Relaxed structures from a DFT study of these cases:
- an O vacancy with added 2 H near the interface of orthorhombic Hf0.5Zr0.5O2(100) on amorphous SiO2
- an O vacancy near the interface of orthorhombic Hf0.5Zr0.5O2(100) on amorphous SiO2

They can include metastable forms and reference structures, such as a clean host or a free molecule. Learned potentials proposed many of the starting structures, and made any amorphous part.

A periodic cell (H2Hf25O173Si37Zr25), relaxed in HSE06:
262
Lattice="11.3069 0 0 0.0483 11.343 0 0 0 25.8547" pbc="T T T"
O 9.691 7.982 0.01
O 11.204 10.252 0.059
O 6.748 1.061 0.17
O 2.876 5.996 0.179
O 4.952 7.649 0.24
O 7.268 8.844 0.246
O 9.319 1.881 0.271
O 0.34 6.775 0.321
O 4.914 4.142 0.395
O 2.457 10.924 0.373
Zr 9.117 4.118 0.943
Hf 1.091 4.965 0.947
Zr 2.416 1.833 0.951
Hf 3.562 9.301 1.065
Zr 11.299 8.588 1.202
Zr 4.655 5.839 1.3
Zr 6.842 10.687 1.273
Hf 10.464 0.603 1.435
Hf 5.92 2.784 1.351
Hf 8.232 7.4 1.396
O 8.797 10.749 1.743
O 4.249 1.622 1.77
O 10.91 3.71 1.838
O 6.595 6.216 1.871
O 1.859 8.466 1.894
O 0.936 1.095 2.449
O 7.693 3.33 2.419
O 2.02 3.416 2.43
O 5.322 10.093 2.39
O 8.893 5.614 2.582
O 9.909 7.931 2.557
O 6.481 1.026 2.741
O 3.222 5.596 2.668
O 4.155 7.93 2.663
O 11.029 10.232 2.699
O 0.716 6.155 2.93
O 7.495 8.711 2.944
O 5.304 4.056 2.987
O 3.02 10.752 3.006
O 9.798 1.638 3.094
Zr 4.593 0.516 3.601
Zr 0.264 2.853 3.61
Zr 7.068 5.125 3.643
Zr 2.426 7.333 3.616
Zr 9.272 9.698 3.723
Hf 7.958 1.821 4.011
Hf 3.441 4.088 4.014
Hf 10.316 6.304 4.01
Hf 5.66 8.605 3.95
Hf 1.265 10.888 3.976
O 3.525 2.009 4.444
O 10.36 4.255 4.515
O 5.855 6.552 4.468
O 1.284 8.809 4.518
O 8.134 11.121 4.523
O 0.522 1.291 5.009
O 7.319 3.572 5.047
O 9.593 8.104 5.043
O 5.086 10.356 4.998
O 2.769 5.828 5.12
O 1.694 3.564 5.222
O 8.49 5.836 5.215
O 6.224 1.307 5.336
O 3.967 8.088 5.261
O 10.744 10.381 5.297
O 7.001 8.846 5.64
O 9.196 2.044 5.744
O 4.716 4.289 5.693
O 0.21 6.554 5.703
O 2.51 11.12 5.672
Zr 2.319 1.813 6.269
Zr 9.12 4.093 6.289
Zr 4.604 6.356 6.264
Zr 0.088 8.639 6.279
Zr 6.881 10.902 6.278
Hf 10.369 0.646 6.615
Hf 1.383 5.155 6.646
Hf 8.145 7.453 6.573
Hf 3.661 9.706 6.584
Hf 5.884 2.897 6.651
O 6.442 6.295 7.111
O 4.152 1.794 7.153
O 10.955 4.039 7.165
O 1.921 8.618 7.17
O 8.697 10.859 7.178
O 0.832 1.162 7.562
O 9.912 7.968 7.623
O 5.412 10.257 7.59
O 7.641 3.465 7.712
O 3.164 5.698 7.684
O 8.774 5.713 7.827
O 2.002 3.436 7.916
O 4.281 8.012 7.854
O 11.039 10.245 7.903
O 6.525 1.2 7.981
O 0.783 6.327 8.334
O 7.556 8.619 8.293
O 3.07 10.889 8.292
O 9.784 1.804 8.408
O 5.271 4.024 8.39
Zr 4.732 0.686 8.928
Zr 0.189 2.911 8.925
Zr 6.955 5.25 8.908
Zr 2.542 7.455 8.861
Zr 9.234 9.789 8.924
Hf 10.213 6.413 9.14
Hf 5.745 8.729 9.231
Hf 1.263 10.865 9.172
Hf 3.457 4.098 9.315
Hf 7.948 1.959 9.364
O 5.709 6.645 9.676
O 10.305 4.367 9.804
O 1.331 8.825 9.772
O 3.595 2.084 9.924
O 8.322 11.322 9.932
O 0.693 1.259 10.05
O 5.237 10.492 10.121
O 9.669 8.163 10.197
O 2.762 5.875 10.258
O 7.325 3.755 10.409
O 8.433 6.027 10.4
O 10.769 10.393 10.532
O 6.194 1.507 10.628
O 1.63 3.601 10.59
O 3.893 8.246 10.555
O 7.055 8.992 10.878
O 2.577 11.045 10.942
O 4.689 4.356 11.046
O 0.03 6.52 10.995
O 9.16 2.259 11.179
Zr 2.226 1.65 11.447
Zr 4.491 6.452 11.449
Zr 0.152 8.546 11.416
Zr 9.064 4.335 11.5
Zr 6.651 11.008 11.648
Hf 9.956 0.454 11.781
Hf 8.245 7.656 11.823
Hf 1.303 5.276 11.852
Hf 5.925 3.107 12.121
O 6.415 6.463 12.148
H 1.926 7.904 12.135
Hf 3.218 9.532 12.217
H 1.285 9.779 12.292
O 0.36 1.595 12.49
O 10.879 4.06 12.525
O 8.319 11.174 12.534
O 9.865 8.567 12.79
O 3.05 5.853 12.855
O 3.382 1.175 13.024
O 8.827 5.939 13.003
O 4.984 10.493 12.95
O 6.012 1.317 13.129
O 7.485 3.927 13.207
O 4.612 7.795 13.165
O 1.906 3.413 13.267
Si 0.316 2.918 13.382
O 7.268 8.412 13.481
O 10.645 10.929 13.469
O 4.567 3.522 13.593
Si 6.112 7.337 13.552
Si 4.694 0.579 13.748
O 0.819 5.966 13.729
Si 7.845 5.268 14.137
Si 10.242 9.53 14.092
O 2.689 9.807 14.121
Si 2.285 6.161 14.331
Si 3.185 3.571 14.385
O 6.528 6.143 14.608
O 0.272 8.812 14.671
O 11.071 2.656 14.826
O 2.887 4.937 15.195
O 2.48 7.478 15.209
Si 1.817 8.958 15.155
O 9.104 9.543 15.233
O 4.698 0.672 15.383
O 2.861 2.417 15.476
O 8.692 5.04 15.49
O 0.368 0.295 16.029
Si 11.058 1.766 16.17
Si 4.081 1.839 16.36
O 5.064 3.132 16.548
O 9.567 7.341 16.55
O 9.499 1.599 16.555
Si 9.203 8.911 16.714
O 1.735 9.54 16.676
Si 9.402 5.757 16.768
O 10.782 4.977 17.081
Si 0.536 10.498 17.182
O 0.534 2.622 17.296
O 7.491 3.045 17.349
O 10.444 9.688 17.431
O 7.785 9.092 17.514
Si 8.698 2.127 17.848
Si 6.031 3.549 17.774
O 3.65 1.391 17.863
Si 11.07 3.769 18.133
O 8.605 5.543 18.139
O 6.08 5.12 18.19
O 0.866 11.303 18.546
O 8.109 0.867 18.653
O 9.731 3.037 18.712
Si 7.319 5.772 19.05
Si 7.064 8.871 18.968
O 5.548 2.699 19.057
O 5.448 9.015 19.214
Si 4.226 1.819 19.337
O 0.64 4.279 19.361
O 7.296 7.337 19.377
O 1.23 6.855 19.691
Si 8.438 0.034 19.993
O 7.757 9.94 19.967
Si 0.301 10.906 20.006
O 4.661 0.498 20.133
O 0.535 9.33 20.082
O 10.054 11.191 20.134
O 3.278 2.641 20.378
Si 1.142 5.393 20.381
O 3.058 8.664 20.395
O 7.462 5.007 20.457
Si 1.523 8.185 20.569
Si 4.654 8.751 20.623
O 2.624 5.075 20.902
O 0.973 0.393 21.167
O 7.979 0.915 21.24
O 5.065 4.331 21.226
Si 3.55 3.881 21.421
O 5.165 7.413 21.377
Si 4.659 0.135 21.714
Si 6.563 4.584 21.727
O 0.189 5.476 21.692
O 5 9.903 21.708
O 1.062 7.901 22.097
O 7.183 3.229 22.318
O 3.25 0.428 22.385
Si 7.226 1.632 22.437
O 5.748 0.999 22.533
Si 1.676 0.629 22.582
Si 0.454 6.591 22.844
O 6.487 5.747 22.852
Si 5.457 6.998 22.915
O 3.329 3.646 23.013
O 1.361 2.103 23.169
O 4.09 6.658 23.686
O 10.4 6.755 23.69
O 1.23 10.891 23.691
O 8.081 1.358 23.789
O 6.169 8.2 23.756
O 1.615 6.203 23.879
Si 2.48 2.832 24.131
Si 2.826 6.934 24.687
O 3.294 1.732 24.967
O 2.666 8.462 25.179
Si 7.938 1.892 25.282
Si 10.193 6.439 25.28
Si 5.883 8.672 25.257
Si 1.144 11.086 25.274
O 1.858 3.571 25.489
O 10.683 4.795 25.53
O 7.454 3.395 25.636
O 5.216 10.097 25.635
O 0.592 1.21 25.787
O 8.647 5.895 25.829
